Relaxed structures: Im-3m Na(110) on I4/mmm Pt2Si(101)

9 cells of Na(110) on 8 of Pt2Si(101), with [1-1-3] along [1-3-1]; the film is strained by +1.5% and −0.5% in the plane and +0.0% along its normal. The learned potential PET-MAD placed the film on the substrate, for up to three pairs of terminations. DFT then relaxed up to 6 Å on each side of the interface, with the rest of the substrate held and the rest of the film rigid, and the same atoms of each slab alone.

The interface (Na36Pt64Si32), relaxed in r2SCAN+rVV10:
132
Lattice="5.9068 3.5694 0 -7.8758 14.2776 0 0 0 35.84" pbc="T T F"
Pt 1.966 1.586 6.952
Pt -0.003 5.156 6.952
Pt 3.935 5.156 6.952
Pt -1.972 8.725 6.952
Pt 1.966 8.725 6.952
Pt -3.941 12.294 6.952
Pt -0.003 12.294 6.952
Pt -1.972 15.864 6.952
Si -0.002 0.376 7.431
Si -1.97 3.946 7.431
Si 1.967 3.946 7.431
Si -3.939 7.515 7.431
Si -0.002 7.515 7.431
Si -5.908 11.084 7.431
Si -1.97 11.084 7.431
Si -3.939 14.654 7.431
Pt -0.002 2.788 8.392
Pt 3.936 2.788 8.392
Pt -1.971 6.358 8.392
Pt 1.967 6.358 8.392
Pt -3.94 9.927 8.392
Pt -0.002 9.927 8.392
Pt -5.909 13.497 8.392
Pt -1.971 13.497 8.392
Pt -0.001 0.417 9.968
Pt -1.97 3.987 9.968
Pt 1.968 3.987 9.968
Pt -3.939 7.556 9.968
Pt -0.001 7.556 9.968
Pt -5.908 11.126 9.968
Pt -1.97 11.126 9.968
Pt -3.939 14.695 9.968
Si -0.001 2.768 10.8
Si 3.937 2.768 10.8
Si -1.97 6.337 10.8
Si 1.968 6.337 10.8
Si -3.939 9.907 10.8
Si -0.001 9.907 10.8
Si -5.907 13.476 10.8
Si -1.97 13.476 10.8
Pt 1.969 1.553 11.605
Pt 0 5.122 11.605
Pt 3.938 5.122 11.605
Pt -1.969 8.691 11.605
Pt 1.969 8.691 11.605
Pt -3.938 12.261 11.605
Pt 0 12.261 11.605
Pt -1.969 15.83 11.605
Pt 0 2.639 13.247
Pt 3.938 2.639 13.247
Pt -1.969 6.208 13.247
Pt 1.969 6.208 13.247
Pt -3.938 9.778 13.247
Pt 0 9.778 13.247
Pt -5.907 13.347 13.247
Pt -1.969 13.347 13.247
Si 1.968 1.429 14.057
Si -0.001 4.996 14.054
Si 3.94 4.998 14.056
Si -1.963 8.568 14.058
Si 1.965 8.567 14.056
Si -3.932 12.142 14.057
Si 0.01 12.143 14.06
Si -1.966 15.707 14.059
Pt -0.001 0.219 14.898
Pt -1.978 3.791 14.893
Pt 1.969 3.791 14.891
Pt -3.935 7.366 14.895
Pt -0.006 7.354 14.894
Pt -5.895 10.94 14.895
Pt -1.956 10.943 14.888
Pt -3.936 14.505 14.893
Pt 1.969 1.425 16.45
Pt -0.007 4.979 16.444
Pt 1.939 8.56 16.448
Pt 3.931 4.989 16.451
Pt -1.965 8.576 16.453
Pt -3.911 12.149 16.459
Pt 0.026 12.163 16.468
Pt -1.96 15.681 16.458
Si -0.003 0.271 17.441
Si -1.988 3.823 17.43
Si 1.961 3.831 17.439
Si -3.955 7.43 17.428
Si -5.875 10.982 17.44
Si -1.947 11.01 17.389
Si -3.91 14.54 17.447
Si -0.024 7.424 17.452
Pt -1.99 6.186 17.839
Pt -0.009 2.627 17.893
Pt 3.94 2.627 17.884
Pt 1.946 6.195 17.876
Pt -0.008 9.79 17.938
Pt -5.901 13.349 17.871
Pt -3.882 9.799 17.957
Pt -1.931 13.342 17.986
Na 1.953 1.445 19.799
Na -0.058 4.96 19.79
Na 3.894 4.983 19.801
Na 1.848 8.426 19.812
Na -1.984 15.803 19.815
Na -4.032 12.444 19.853
Na -2.464 7.89 20.013
Na 0.248 12.981 20.084
Na -1.512 10.629 20.273
Na -0.12 1.658 22.927
Na -5.756 13.077 22.935
Na -3.928 16.322 22.917
Na 1.673 4.828 22.958
Na -0.718 7.555 22.987
Na 3.461 7.972 22.953
Na 0.954 10.653 22.97
Na -1.672 13.43 22.966
Na -3.396 10.232 23.084
Na 1.894 1.786 25.94
Na -0.513 4.563 25.94
Na 3.644 4.959 25.94
Na -2.919 7.339 25.94
Na 1.237 7.735 25.94
Na -5.326 10.115 25.94
Na -1.169 10.512 25.94
Na -3.576 13.288 25.94
Na -1.825 16.46 25.94
Na -0.185 1.592 28.895
Na 1.566 4.765 28.895
Na -0.841 7.541 28.895
Na 3.316 7.938 28.895
Na -3.247 10.317 28.895
Na 0.909 10.714 28.895
Na -5.654 13.093 28.895
Na -1.497 13.49 28.895
Na -3.904 16.266 28.895

The strained slab of Im-3m Na(110) alone (Na36), relaxed in r2SCAN+rVV10:
36
Lattice="5.9068 3.5694 0 -7.8758 14.2776 0 0 0 22.4" pbc="T T F"
Na 1.899 1.809 6.807
Na -0.509 4.578 6.8
Na 3.649 4.977 6.789
Na -2.912 7.348 6.797
Na 1.241 7.75 6.841
Na -5.327 10.119 6.789
Na -1.169 10.527 6.8
Na -3.581 13.307 6.797
Na -1.82 16.468 6.828
Na -0.195 1.597 9.702
Na 1.568 4.764 9.702
Na -0.853 7.533 9.71
Na 3.319 7.936 9.713
Na -3.259 10.308 9.701
Na 0.903 10.702 9.703
Na -5.653 13.096 9.712
Na -1.504 13.487 9.701
Na -3.912 16.266 9.714
Na 1.89 1.785 12.656
Na -0.516 4.561 12.656
Na 3.64 4.957 12.656
Na -2.923 7.337 12.656
Na 1.234 7.734 12.656
Na -5.329 10.113 12.656
Na -1.173 10.51 12.656
Na -3.579 13.286 12.656
Na -1.829 16.459 12.656
Na -0.188 1.59 15.611
Na 1.562 4.763 15.611
Na -0.844 7.539 15.611
Na 3.312 7.936 15.611
Na -3.251 10.315 15.611
Na 0.906 10.712 15.611
Na -5.657 13.092 15.611
Na -1.501 13.488 15.611
Na -3.907 16.264 15.611
